Relaxed crystal structures

YFe8Si4 (I4/mmm), relaxed in r2SCAN:
{"group": "I4/mmm", "cell": {"a": 8.297, "c": 4.834}, "sites": [["Y", "2a", 0, 0, 0], ["Si", "8f", 0.25, 0.25, 0.25], ["Fe", "8i", 0.3624, 0, 0], ["Fe", "8j", 0.2805, 0.5, 0]]}

LaFe4Co8 (I4/mmm), relaxed in r2SCAN:
{"group": "I4/mmm", "cell": {"a": 8.493, "c": 4.64}, "sites": [["La", "2a", 0, 0, 0], ["Co", "8f", 0.25, 0.25, 0.25], ["Fe", "8i", 0.3598, 0, 0], ["Co", "8j", 0.2646, 0.5, 0]]}

YFe4Co4Ni4 (I4/mmm), relaxed in r2SCAN:
{"group": "I4/mmm", "cell": {"a": 8.236, "c": 4.705}, "sites": [["Y", "2a", 0, 0, 0], ["Ni", "8f", 0.25, 0.25, 0.25], ["Fe", "8i", 0.3589, 0, 0], ["Co", "8j", 0.2817, 0.5, 0]]}

LuFe12 (I4/mmm), relaxed in r2SCAN:
{"group": "I4/mmm", "cell": {"a": 8.398, "c": 4.778}, "sites": [["Lu", "2a", 0, 0, 0], ["Fe", "8f", 0.25, 0.25, 0.25], ["Fe", "8i", 0.358, 0, 0], ["Fe", "8j", 0.2817, 0.5, 0]]}
